Relaxed structures from a DFT study of a Si dangling bond (backed by three Si, a centre of the Pb family) near the interface of Si2N2O on Si(001)

They can include metastable forms and reference structures, such as a clean host or a free molecule. Learned potentials proposed many of the starting structures, and made any amorphous part.

A reaction's end (H9N50O26Si161, net moment 1 μB), relaxed in HSE06:
246
Lattice="11.5491 0 0 0 11.5491 0 -0.0578 0.2343 28.0609" pbc="T T T"
O 7.333 7.485 0.109
N 11.319 0.225 0.171
N 3.498 3.337 0.384
Si 9.497 3.904 0.738
Si 6.536 11.5 0.68
Si 1.369 0.344 0.892
Si 5.093 3.699 0.946
Si 5.87 7.643 0.858
Si 1.369 7.781 0.91
Si 9.699 0.101 0.983
Si 10.48 7.807 1.013
Si 2.074 4.028 1.156
Si 1.892 9.819 2.048
Si 5.813 1.812 2.129
Si 9.626 5.867 2.095
Si 5.956 9.653 2.101
Si 5.579 5.721 2.192
Si 9.528 2.058 2.265
Si 9.758 9.68 2.26
Si 1.672 2.089 2.421
Si 1.927 5.992 2.37
Si 7.642 5.817 3.448
Si 3.895 9.762 3.382
Si 3.806 1.912 3.494
Si 7.627 1.987 3.604
Si 11.479 5.778 3.603
Si 7.783 9.618 3.57
Si 0.093 9.751 3.623
Si 3.826 5.933 3.7
Si 11.363 2.04 3.752
Si 3.832 0.043 4.895
Si 3.836 3.88 4.872
Si 7.674 3.941 4.9
Si 7.686 7.703 4.914
Si -0.011 7.766 4.92
Si 3.868 7.901 4.921
Si 7.701 11.577 4.916
Si 11.518 0.075 5.021
Si 11.486 3.949 5.053
Si 1.932 0.068 6.303
Si 5.763 0.056 6.261
Si 1.936 3.891 6.276
Si 5.748 3.934 6.25
Si 9.548 3.934 6.333
Si 9.608 7.748 6.295
Si 1.928 7.785 6.275
Si 5.774 7.801 6.301
Si 9.583 11.592 6.335
Si 5.769 2.006 7.61
Si 1.947 5.826 7.614
Si 5.743 5.839 7.637
Si 1.931 1.993 7.656
Si 9.59 1.993 7.662
Si 9.598 5.838 7.684
Si 1.906 9.694 7.661
Si 5.772 9.718 7.667
Si 9.586 9.672 7.682
Si -0.012 1.997 8.994
Si 3.859 2.021 8.994
Si 7.669 2.002 9.009
Si 0.016 5.792 8.979
Si 3.833 5.812 9.014
Si 7.664 5.821 9.019
Si -0.014 9.685 9.02
Si 3.84 9.708 9.02
Si 7.673 9.715 9.051
Si 0.014 7.715 10.316
Si 3.838 7.749 10.333
Si 7.672 7.753 10.345
Si -0.008 0.088 10.359
Si 3.85 0.118 10.359
Si 7.678 0.112 10.4
Si 0.005 3.893 10.395
Si 3.828 3.9 10.416
Si 7.678 3.894 10.409
Si 9.629 7.711 11.639
Si 9.627 0.101 11.727
Si 1.927 0.159 11.709
Si 1.922 7.745 11.686
Si 5.752 7.702 11.686
Si 5.746 0.126 11.76
Si 1.904 3.892 11.811
Si 5.751 3.875 11.783
Si 9.626 3.882 11.762
Si 9.643 9.647 12.94
Si 1.916 9.733 12.929
Si 5.736 9.659 12.946
Si 5.777 5.808 13.102
Si 9.591 5.843 13.062
Si 1.932 5.862 13.113
Si 1.904 1.985 13.248
Si 5.737 2.001 13.241
Si 9.672 1.974 13.181
Si 7.689 9.54 14.205
Si 3.808 9.646 14.274
Si 0.018 9.832 14.273
Si 11.505 5.97 14.403
Si 7.743 1.95 14.528
Si 3.877 5.782 14.483
Si 7.697 5.766 14.474
Si -0.007 2.025 14.692
Si 3.805 1.974 14.69
Si -0.02 7.997 15.648
Si 7.671 11.376 15.583
Si 7.599 7.748 15.727
Si 3.788 7.779 15.691
Si 3.864 11.387 15.808
Si 7.847 3.889 15.922
Si 0.058 4.161 15.864
Si 11.469 11.49 15.943
Si 3.838 3.993 16.056
Si 9.552 8.302 16.877
Si 5.862 10.668 16.9
Si 1.86 7.83 17.067
Si 5.649 8.155 17.056
Si 5.909 3.647 17.231
Si 1.925 11.007 17.18
Si 9.374 11.16 17.189
Si 9.797 4.5 17.311
Si 1.864 4.648 17.356
N 1.924 9.385 17.943
O 9.237 1.018 18.033
N 1.701 6.31 18.016
N 9.089 9.635 18.037
N 6.072 2.17 18.257
N 2.219 0.599 18.377
Si 9.781 6.666 18.41
O 5.316 7.236 18.406
O 1.727 3.588 18.549
O 10.175 3.571 18.618
N 6.268 4.665 18.636
Si 6.161 0.48 18.747
H 0.18 1.723 18.81
N 8.26 7.199 19.042
Si 1.502 2.128 19.312
H 9.567 3.773 19.353
Si 5.453 5.953 19.425
Si 8.831 1.482 19.527
Si 6.545 3.234 19.538
Si 8.296 8.878 19.473
N 11.024 7.067 19.605
N 4.878 11.208 19.616
Si 3.327 0.352 19.655
Si 1.118 6.56 19.681
Si 1.668 9.456 19.658
H 7.882 6.691 19.835
N 7.488 0.481 19.902
O 6.813 9.396 19.928
N 3.192 2.004 20.032
N 4.056 5.133 19.987
O 0.087 9.654 19.994
N 8.136 3.015 20.054
N 2.107 7.918 20.328
O 10.043 1.212 20.547
Si 3.974 3.364 20.636
N 2.499 10.655 20.566
Si 10.852 8.412 20.7
O 5.571 3.06 20.823
N 1.312 5.359 20.822
O 6.247 6.467 20.812
Si 5.511 10.017 20.76
N 9.234 8.812 20.924
N 0.74 2.549 21.049
Si 2.979 5.486 21.255
N 4.724 8.594 21.431
Si 7.475 0.323 21.619
Si 10.79 2.141 21.661
Si 8.317 3.241 21.776
Si 1.308 3.93 21.818
Si 3.069 8.144 21.796
O 9.913 3.531 21.874
N 3.025 3.908 21.906
N 6.014 11.118 22.017
Si 5.896 7.442 22.096
H 7.515 4.375 22.216
O 11.495 8.181 22.176
Si 2.391 10.809 22.244
N 8.7 10.971 22.361
N 3.066 6.605 22.52
Si 8.683 9.289 22.476
N 7.972 1.739 22.555
N 7.169 8.46 22.723
O 3.595 11.716 22.74
O 1.054 11.46 22.828
N 2.55 9.281 22.949
Si 5.11 0.316 23.236
N 10.707 1.444 23.265
Si 9.114 0.707 23.436
N 5.155 2.023 23.411
H 6.034 2.518 23.423
N 0.805 4.313 23.489
N 5.378 6.391 23.473
H 6.778 8.813 23.596
Si 11.087 8.073 23.743
Si 0.789 1.108 23.886
O 7.939 6.057 23.884
N 9.725 9.127 23.916
N 2.186 2.139 23.985
Si 3.766 5.98 23.992
N 10.516 6.508 23.978
Si 3.86 2.612 24.306
N 3.497 4.323 24.456
Si 11.312 5.125 24.482
Si 6.517 5.977 24.625
Si 2.18 9.369 24.61
Si 1.892 3.691 24.678
N 0.876 8.22 24.83
N 5.386 11.358 24.838
Si 9.194 5.942 24.851
H 1.755 10.699 24.931
N 8.507 11.559 24.933
N 9.87 4.364 25.059
H 5.166 10.423 25.153
O 6.55 4.489 25.268
Si 9.202 10.031 25.287
N 3.192 6.788 25.419
O 0.558 0.719 25.455
O 3.45 9.301 25.699
O 6.421 7.132 25.778
N 0.631 5.579 25.944
Si 1.499 7.008 25.885
N 4.118 2.093 25.984
Si 5.406 0.989 26.076
O 8.088 9.186 26.128
N 6.858 1.96 26.162
N 9.782 1.735 26.344
O 8.887 6.675 26.27
O 10.41 10.488 26.287
Si 8.247 0.979 26.383
N 1.632 3.278 26.352
Si 10.969 0.475 26.54
Si 9.76 3.429 26.472
Si 6.877 3.624 26.622
Si 7.685 7.708 26.613
Si 3.541 7.967 26.635
Si 2.933 2.455 27.152
Si 0.786 4.438 27.28
N 8.37 3.872 27.397
N 1.983 7.718 27.392
O 5.44 11.682 27.476
O 5.792 4.223 27.619
N 10.789 3.962 27.728
O 4.697 8.047 27.73
H 10.011 8.171 27.665
O 2.389 1.038 27.799
N 8.133 0.292 28.024
